Relaxed structures: Pm-3m CsPbCl3(110) on I-42d CuInSe2(110)

2 cells of CsPbCl3(110) on 2 of CuInSe2(110), with [1-10] along [1-10]; the film is strained by +3.2% and +2.9% in the plane and −2.7% along its normal. The learned potential PET-MAD placed the film on the substrate, for up to three pairs of terminations. DFT then relaxed up to 6 Å on each side of the interface, with the rest of the substrate held and the rest of the film rigid, and the same atoms of each slab alone.

The interface (30 Cl, 10 Cs, 22 Cu, 22 In, 10 Pb and 44 Se atoms), relaxed in r2SCAN+rVV10:
138
Lattice="4.7131 6.689 0 -9.4933 6.689 0 0 0 53.76" pbc="T T F"
Se -6.941 7.616 6.65
Se 0.162 7.616 6.65
Se -2.388 4.078 6.816
Se -4.778 10.767 6.816
In -9.012 6.515 7.521
In -1.908 6.515 7.521
Cu -6.826 9.763 7.538
Cu 0.277 9.763 7.538
Cu -6.184 6.815 8.759
Cu 0.919 6.815 8.759
Se -5.91 4.343 8.862
Se 1.193 4.343 8.862
In -1.187 3.265 8.963
In -3.577 9.954 8.963
Se -3.761 7.378 9.094
Se 3.342 7.378 9.094
Se -7.209 7.451 10.862
Se -0.106 7.451 10.862
In -4.744 3.377 10.986
In 2.359 3.377 10.986
Cu -2.399 6.683 10.969
Cu 4.705 6.683 10.969
Se -2.302 4.273 11.12
Se -4.692 10.962 11.12
Se -1.115 0.937 12.91
Se -3.506 7.626 12.91
Cu -1.195 3.345 13.034
In -5.942 6.689 13.034
In 1.161 6.689 13.034
Cu -3.585 10.034 13.034
Se 1.099 4.08 13.157
Se -1.291 10.769 13.157
Se -2.453 4.08 14.956
Se -4.843 10.769 14.956
In 0 0 15.08
Cu -4.747 3.344 15.08
Cu 2.357 3.344 15.08
In -2.39 6.689 15.08
Se -7.057 7.626 15.203
Se 0.046 7.626 15.203
Se -5.862 4.282 17.002
Se 1.241 4.282 17.002
In -1.195 3.345 17.125
Cu -5.942 6.689 17.125
Cu 1.161 6.689 17.125
In -3.585 10.034 17.125
Se -3.648 7.424 17.249
Se 3.455 7.424 17.249
Se -7.199 7.424 19.047
Se -0.096 7.424 19.047
Cu 0 0 19.171
In -4.747 3.344 19.171
In 2.357 3.344 19.171
Cu -2.39 6.689 19.171
Se -2.31 4.282 19.294
Se -4.701 10.971 19.294
Se -1.115 0.937 21.093
Se -3.506 7.626 21.093
Cu -1.195 3.345 21.217
In -5.942 6.689 21.217
In 1.161 6.689 21.217
Cu -3.585 10.034 21.217
Se 1.099 4.08 21.34
Se -1.291 10.769 21.34
Se -2.441 4.07 23.15
Se -4.844 10.77 23.136
Cu -7.13 10.024 23.249
Cu -0.006 9.997 23.222
In 0 0.001 23.256
In -2.384 6.683 23.251
Se -7.053 7.623 23.405
Se 0.055 7.605 23.408
Se -5.855 4.325 25.094
Se 1.233 4.316 25.141
In -1.155 3.295 25.303
In -3.565 10.082 25.308
Cu -6 6.715 25.398
Se 3.416 7.39 25.409
Se -3.678 7.465 25.394
Cu 1.05 6.726 25.45
Cu -1.94 6.689 26.749
Cu -9.321 6.578 27.112
In -6.995 9.826 27.065
In 0.038 9.879 27.077
Se -2.352 4.399 27.386
Se -7.075 7.31 27.438
Se 0.1 7.39 27.537
Se -4.678 10.904 27.501
Cl -0.969 1.06 28.973
Cl 1.318 4.185 29.06
Cl -1.325 10.815 29.07
Pb -1.214 3.501 30.034
Pb -5.652 6.668 30.154
Cl -3.255 5.564 30.882
Cs -0.831 8.007 30.931
Cs -5.613 11.84 30.955
Cl -2.238 1.914 32.349
Cl -7.054 5.593 32.34
Cl -4.693 8.688 32.267
Cl 0.297 4.979 32.442
Cs -3.347 5.188 34.307
Pb 1.383 6.86 34.307
Cs -8.094 8.532 34.307
Cl -0.991 8.532 34.307
Pb -3.364 10.204 34.307
Cl -5.737 11.877 34.307
Cl -2.152 1.843 36.241
Cl -6.899 5.188 36.241
Cl 0.204 5.188 36.241
Cl -4.542 8.532 36.241
Pb -0.974 3.515 38.176
Cl -3.347 5.188 38.176
Pb -5.721 6.86 38.176
Cl -8.094 8.532 38.176
Cs -0.991 8.532 38.176
Cs -5.737 11.877 38.176
Cl -2.152 1.843 40.111
Cl -6.899 5.188 40.111
Cl 0.204 5.188 40.111
Cl -4.542 8.532 40.111
Cs -3.347 5.188 42.045
Pb 1.383 6.86 42.045
Cs -8.094 8.532 42.045
Cl -0.991 8.532 42.045
Pb -3.364 10.204 42.045
Cl -5.737 11.877 42.045
Cl -1.857 2.249 43.593
Cl -6.604 5.593 43.593
Cl 0.341 5.378 44.22
Cl -4.405 8.723 44.22
Cl -3.525 4.921 45.637
Cl -8.272 8.266 45.637
Cs -0.955 8.587 45.589
Cs -5.702 11.931 45.589
Pb -1.183 3.229 45.979
Pb -5.93 6.573 45.979
Cl 2.139 7.939 47.076
Cl -2.608 11.283 47.076

The strained slab of Pm-3m CsPbCl3(110) alone (30 Cl, 10 Cs and 10 Pb atoms), relaxed in r2SCAN+rVV10:
50
Lattice="4.7131 6.689 0 -9.4933 6.689 0 0 0 32" pbc="T T F"
Cl 2.175 7.955 7.098
Cl -2.576 11.293 7.108
Pb -1.152 3.237 8.209
Pb -5.901 6.578 8.214
Cl -3.501 4.928 8.543
Cl -8.252 8.263 8.555
Cs -0.916 8.602 8.588
Cs -5.678 11.943 8.581
Cl 0.37 5.4 9.942
Cl -4.375 8.747 9.939
Cl -1.841 2.252 10.587
Cl -6.571 5.596 10.598
Cs -3.325 5.184 12.133
Pb 1.405 6.856 12.133
Cs -8.071 8.528 12.133
Cl -0.968 8.528 12.133
Pb -3.341 10.201 12.133
Cl -5.715 11.873 12.133
Cl -2.13 1.839 14.068
Cl -6.876 5.184 14.068
Cl 0.227 5.184 14.068
Cl -4.52 8.528 14.068
Pb -0.951 3.511 16.002
Cl -3.325 5.184 16.002
Pb -5.698 6.856 16.002
Cl -8.071 8.528 16.002
Cs -0.968 8.528 16.002
Cs -5.715 11.873 16.002
Cl -2.13 1.839 17.937
Cl -6.876 5.184 17.937
Cl 0.227 5.184 17.937
Cl -4.52 8.528 17.937
Cs -3.325 5.184 19.871
Pb 1.405 6.856 19.871
Cs -8.071 8.528 19.871
Cl -0.968 8.528 19.871
Pb -3.341 10.201 19.871
Cl -5.715 11.873 19.871
Cl -1.835 2.245 21.419
Cl -6.581 5.589 21.419
Cl 0.364 5.374 22.046
Cl -4.383 8.719 22.046
Cs -0.933 8.583 23.415
Cs -5.679 11.928 23.415
Cl -3.502 4.918 23.463
Cl -8.249 8.262 23.463
Pb -1.161 3.225 23.805
Pb -5.907 6.569 23.805
Cl 2.161 7.935 24.902
Cl -2.585 11.28 24.902
